Relaxed point defects in Cu2SiZnTe4 (I-4)

Each is one defect in a periodic cell, named by the atoms that it adds and removes. Nearby atoms may have rearranged, and its site needn't be the most stable one. Unless it was free, the lattice is the bulk crystal's, which may come from another functional.

One interstitial Cu atom (Cu13Si6Te24Zn6, charge +1), relaxed in r2SCAN+rVV10:
49
Lattice="2.9774 -8.9322 -5.905 2.9774 8.9322 -5.905 8.9322 -2.9774 5.905" pbc="T T T"
Cu 5.936 -2.935 -8.854
Zn 8.867 0.042 -8.807
Cu 5.898 2.992 -8.842
Te 4.546 -4.434 -7.35
Te 7.369 -1.497 -7.342
Te 4.471 1.536 -7.334
Cu 2.981 -8.915 -5.889
Si 5.965 -5.97 -5.884
Cu 2.988 -2.992 -5.901
Cu 8.937 -2.95 -5.906
Si 5.924 0.016 -5.891
Si 11.854 0.035 -5.873
Cu 8.863 2.975 -5.899
Si 5.912 5.942 -5.913
Te 7.459 -4.476 -4.45
Te 4.407 -7.37 -4.426
Te 13.414 -4.471 -4.434
Te 4.402 -1.424 -4.435
Te 10.357 -1.425 -4.416
Te 7.428 1.46 -4.417
Te 4.417 4.529 -4.41
Zn 5.898 -2.986 -2.962
Cu 8.873 -5.927 -2.944
Zn 11.896 -2.945 -2.945
Cu 2.972 0.024 -2.921
Cu 8.908 0.042 -2.933
Zn 5.95 3.015 -2.925
Zn 11.92 2.983 -2.921
Te 4.386 -4.49 -1.458
Te 10.41 -4.534 -1.494
Te 7.502 -1.502 -1.473
Te 7.508 4.549 -1.481
Te 10.369 -10.402 -1.419
Te 7.451 -7.391 -1.445
Te 1.517 -1.442 -1.448
Te 4.454 1.456 -1.433
Te 10.363 1.482 -1.448
Si 8.961 -3.04 -0.037
Cu 11.884 0.035 0.034
Si 8.942 3.031 -0.019
Cu 5.978 -0.031 0.075
Te 7.406 -4.45 1.435
Cu 7.537 -1.52 1.407
Te 10.427 -7.465 1.464
Te 4.402 -1.51 1.482
Te 10.416 -1.536 1.466
Te 7.409 1.598 1.477
Cu 5.999 -2.905 2.906
Zn 8.926 0.083 3.006

Zn in place of one Si atom (Cu12Si5Te24Zn7, charge -2), relaxed in r2SCAN+rVV10:
48
Lattice="2.9774 -8.9322 -5.905 2.9774 8.9322 -5.905 8.9322 -2.9774 5.905" pbc="T T T"
Cu 5.933 -0.001 -11.754
Cu 5.978 -2.997 -8.887
Zn 8.906 -0.086 -8.852
Te 4.514 -4.436 -7.37
Te 7.418 -1.56 -7.404
Te 4.479 1.551 -7.405
Si 5.958 -5.964 -5.91
Cu 8.896 -2.988 -5.918
Zn 5.957 0 -5.916
Si 11.871 -0.002 -5.903
Cu 3 2.962 -5.912
Cu 8.948 2.963 -5.866
Si 5.959 5.926 -5.9
Te 10.343 -1.443 -4.468
Te 4.444 -7.389 -4.424
Te 7.451 -4.508 -4.43
Te 13.395 -4.512 -4.4
Te 4.402 -1.475 -4.422
Te 7.504 1.464 -4.412
Te 4.461 4.475 -4.445
Cu 8.928 -5.952 -2.95
Cu 2.932 -5.928 -2.985
Zn 5.867 -2.973 -2.966
Zn 11.91 -2.88 -2.951
Zn 6.036 2.966 -2.977
Cu 2.961 -0.042 -2.931
Cu 8.952 0.034 -2.933
Zn 11.918 2.971 -2.932
Te 7.467 -7.434 -1.486
Te 10.385 -4.469 -1.48
Te 7.501 -1.486 -1.493
Te 4.421 1.475 -1.491
Te 10.376 -10.444 -1.445
Te 4.417 -4.533 -1.443
Te 1.511 -1.468 -1.408
Te 10.396 1.467 -1.421
Te 7.492 4.512 -1.436
Cu 11.908 -5.942 0.001
Si 8.946 -2.97 -0.002
Cu 5.982 0.011 -0.038
Si 8.943 2.996 -0.01
Te 10.418 -7.465 1.416
Te 4.52 -1.527 1.42
Te 7.436 -4.417 1.463
Te 10.465 -1.533 1.472
Te 7.424 1.54 1.456
Cu 5.957 -2.969 2.947
Zn 8.946 -0.004 2.955

Si in place of one Zn atom (Cu12Si7Te24Zn5, charge +2), relaxed in r2SCAN+rVV10:
48
Lattice="2.9774 -8.9322 -5.905 2.9774 8.9322 -5.905 8.9322 -2.9774 5.905" pbc="T T T"
Cu 5.932 -2.988 -8.836
Te 4.474 -4.455 -7.378
Te 7.383 -1.491 -7.373
Te 4.507 1.526 -7.388
Si 5.937 -5.897 -5.894
Cu 8.891 -2.983 -5.921
Si 5.882 -0.024 -5.926
Si 11.89 -0.002 -5.907
Cu 3.003 2.945 -5.872
Te 4.444 -7.393 -4.478
Te 13.424 -4.508 -4.458
Te 10.363 -1.453 -4.464
Te 7.485 -4.514 -4.437
Te 4.43 -1.474 -4.435
Te 7.465 1.476 -4.423
Te 4.463 4.491 -4.404
Zn 5.936 -8.906 -2.957
Cu 2.986 -5.952 -2.976
Zn 5.986 -2.973 -2.952
Zn 11.885 -2.981 -2.956
Cu 2.988 -0.004 -2.97
Cu 8.914 -5.956 -2.922
Cu 8.948 0.017 -2.934
Si 5.96 2.967 -2.944
Te 10.333 -10.478 -1.451
Te 4.438 -4.5 -1.48
Te 10.381 -4.503 -1.457
Te 7.507 -1.47 -1.463
Te 4.452 1.459 -1.484
Te 7.462 4.489 -1.488
Te 7.453 -7.414 -1.442
Te 1.554 -1.458 -1.441
Te 10.431 1.457 -1.448
Cu 11.899 -5.967 0.004
Cu 5.957 -5.919 0.02
Si 3.05 -2.954 -0.031
Si 8.946 -2.988 -0.004
Cu 6.01 0.01 -0.012
Si 8.955 2.912 0.024
Te 4.498 -1.482 1.448
Te 10.44 -7.5 1.456
Te 7.429 -4.412 1.473
Te 10.438 -1.537 1.474
Te 7.403 1.535 1.491
Zn 8.969 -5.938 2.941
Cu 5.923 -2.966 2.909
Zn 8.897 -0.046 2.961
Cu 8.931 -2.974 5.903
